Relaxed structures: Fm-3m BaF2(110) on Pnnm CaBr2(110)

3 cells of BaF2(110) on 2 of CaBr2(110), with [1-10] along [001]; the film is strained by +3.4% and −0.4% in the plane and −1.3% along its normal. The learned potential PET-MAD placed the film on the substrate, for up to three pairs of terminations. DFT then relaxed up to 6 Å on each side of the interface, with the rest of the substrate held and the rest of the film rigid, and the same atoms of each slab alone.

The interface (27 Ba, 32 Br, 16 Ca and 54 F atoms), relaxed in r2SCAN+rVV10:
129
Lattice="4.3331 0 0 0 19.0851 0 0 0 50.4" pbc="T T F"
Br 4.332 9.337 6.866
Br 4.332 18.88 6.866
Br 2.167 5.943 8.097
Br 2.167 15.486 8.097
Ca 2.165 8.947 8.608
Ca 2.165 18.49 8.608
Ca 0.002 4.182 8.837
Ca 0.002 13.724 8.837
Br 2.17 2.339 9.161
Br 2.17 11.882 9.161
Br 4.332 8.627 10.598
Br 4.332 18.169 10.598
Br 4.333 4.705 11.595
Br 4.333 14.247 11.595
Br 2.167 1.468 13.212
Br 2.167 11.011 13.212
Ca 2.167 4.346 13.456
Ca 0 9.117 13.456
Ca 2.167 13.889 13.456
Ca 0 18.66 13.456
Br 2.167 7.224 13.7
Br 2.167 16.767 13.7
Br 0 4.186 15.359
Br 0 13.729 15.359
Br 0 9.49 16.32
Br 0 19.032 16.32
Br 2.167 6.452 17.978
Br 2.167 15.995 17.978
Ca 0 4.559 18.223
Ca 2.167 9.33 18.223
Ca 0 14.101 18.223
Ca 2.167 18.872 18.223
Br 2.167 2.665 18.467
Br 2.167 12.208 18.467
Br 0 9.227 20.134
Br 0 18.549 20.087
Br 4.328 5.133 21.058
Br 4.329 14.457 21.109
Br 2.163 1.923 22.407
Ca 2.161 4.726 22.833
Ca 4.33 0.105 22.895
Ca 2.162 14.269 22.938
Br 2.163 17.23 23.238
Br 2.161 7.572 23.44
Br 2.161 11.354 23.383
Ca 4.327 9.435 24.29
Br 4.328 4.29 24.854
Br 4.328 14.42 24.919
F 4.33 0.522 24.987
F 4.328 8.049 26.009
F 4.327 10.753 26.016
Ba 2.163 18.647 26.347
Ba 2.163 6.369 26.64
F 4.33 17.363 26.618
Ba 2.162 12.412 26.686
F 4.329 5.936 27.956
F 4.329 12.699 28.056
F 2.163 1.394 28.198
F 2.163 4.389 28.416
F 2.163 14.347 28.418
Ba 4.33 3.114 28.494
Ba 4.329 9.394 28.549
F 2.163 7.941 28.57
F 2.162 10.776 28.579
Ba 4.329 15.683 28.573
F 2.163 17.337 28.566
F 4.33 1.463 30.528
F 4.329 4.541 30.642
Ba 2.162 6.194 30.591
Ba 2.163 12.569 30.588
F 4.329 17.383 30.645
Ba 2.163 18.928 30.63
F 4.33 7.761 30.659
F 4.329 10.955 30.671
F 4.33 14.163 30.718
F 2.164 1.439 32.782
Ba 4.329 3.023 32.782
F 2.161 4.607 32.782
F 2.164 7.8 32.782
Ba 4.329 9.384 32.782
F 2.161 10.968 32.782
F 2.164 14.162 32.782
Ba 4.329 15.746 32.782
F 2.161 17.33 32.782
F 4.328 1.426 34.929
F 4.33 4.62 34.93
Ba 2.163 6.204 34.93
F 4.328 7.788 34.929
F 4.33 10.981 34.93
Ba 2.163 12.565 34.93
F 4.328 14.149 34.929
F 4.33 17.343 34.93
Ba 2.163 18.927 34.93
F 2.164 1.439 37.078
Ba 4.329 3.023 37.078
F 2.161 4.607 37.077
F 2.164 7.8 37.078
Ba 4.329 9.384 37.078
F 2.161 10.968 37.077
F 2.164 14.162 37.078
Ba 4.329 15.746 37.078
F 2.161 17.33 37.077
F 4.329 1.434 39.245
F 4.33 4.611 39.246
Ba 2.161 6.204 39.211
F 4.329 7.795 39.245
F 4.33 10.972 39.246
Ba 2.161 12.565 39.211
F 4.329 14.157 39.245
F 4.33 17.334 39.246
Ba 2.161 18.927 39.211
F 2.164 1.427 41.377
F 2.162 4.62 41.378
F 2.164 7.789 41.377
F 2.162 10.982 41.378
F 2.164 14.151 41.377
F 2.162 17.343 41.378
Ba 4.327 3.023 41.474
Ba 4.327 9.385 41.474
Ba 4.327 15.747 41.474
Ba 2.161 6.203 43.403
Ba 2.161 12.564 43.403
Ba 2.161 18.926 43.403
F 4.331 1.3 43.491
F 0 4.737 43.505
F 4.331 7.662 43.491
F 0 11.099 43.505
F 4.331 14.023 43.491
F 0 17.46 43.505

The strained slab of Fm-3m BaF2(110) alone (27 Ba and 54 F atoms), relaxed in r2SCAN+rVV10:
81
Lattice="4.3331 0 0 0 19.0851 0 0 0 30.24" pbc="T T F"
F 0.001 4.746 6.545
F 0.001 11.07 6.544
F 4.329 1.339 6.554
Ba 2.162 6.205 6.644
F 4.332 7.664 6.555
F 4.333 13.98 6.566
F 4.33 17.509 6.553
Ba 2.164 12.53 6.654
Ba 2.159 18.965 6.653
Ba 4.327 3.037 8.579
Ba 4.329 9.376 8.579
Ba 4.327 15.749 8.558
F 2.163 1.447 8.683
F 2.163 4.627 8.673
F 2.165 7.786 8.673
F 2.163 10.967 8.682
F 2.164 14.151 8.663
F 2.162 17.35 8.661
F 4.329 1.432 10.807
F 4.331 4.616 10.812
Ba 2.162 6.205 10.845
F 4.33 7.793 10.812
F 4.331 10.975 10.806
Ba 2.162 12.569 10.838
F 4.33 14.161 10.8
F 4.33 17.331 10.798
Ba 2.162 18.926 10.838
F 2.165 1.439 12.973
Ba 4.33 3.023 12.973
F 2.163 4.607 12.973
F 2.165 7.801 12.973
Ba 4.33 9.385 12.973
F 2.163 10.969 12.973
F 2.165 14.162 12.973
Ba 4.33 15.746 12.973
F 2.163 17.33 12.973
F 4.329 1.426 15.121
F 4.332 4.62 15.121
Ba 2.164 6.204 15.121
F 4.329 7.788 15.121
F 4.332 10.981 15.121
Ba 2.164 12.566 15.121
F 4.329 14.149 15.121
F 4.332 17.343 15.121
Ba 2.164 18.927 15.121
F 2.165 1.439 17.269
Ba 4.33 3.023 17.269
F 2.163 4.607 17.268
F 2.165 7.801 17.269
Ba 4.33 9.385 17.269
F 2.163 10.969 17.268
F 2.165 14.162 17.269
Ba 4.33 15.746 17.269
F 2.163 17.33 17.268
F 4.33 1.434 19.436
F 4.331 4.611 19.437
Ba 2.162 6.204 19.403
F 4.33 7.796 19.436
F 4.331 10.973 19.437
Ba 2.162 12.566 19.403
F 4.33 14.157 19.436
F 4.331 17.334 19.437
Ba 2.162 18.927 19.403
F 2.165 1.427 21.568
F 2.163 4.62 21.569
F 2.165 7.789 21.568
F 2.163 10.982 21.569
F 2.165 14.151 21.568
F 2.163 17.344 21.569
Ba 4.328 3.024 21.665
Ba 4.328 9.385 21.665
Ba 4.328 15.747 21.665
Ba 2.163 6.203 23.594
Ba 2.163 12.564 23.594
Ba 2.163 18.926 23.594
F 4.332 1.3 23.682
F 0.001 4.737 23.696
F 4.332 7.662 23.682
F 0.001 11.099 23.696
F 4.332 14.024 23.682
F 0.001 17.461 23.696
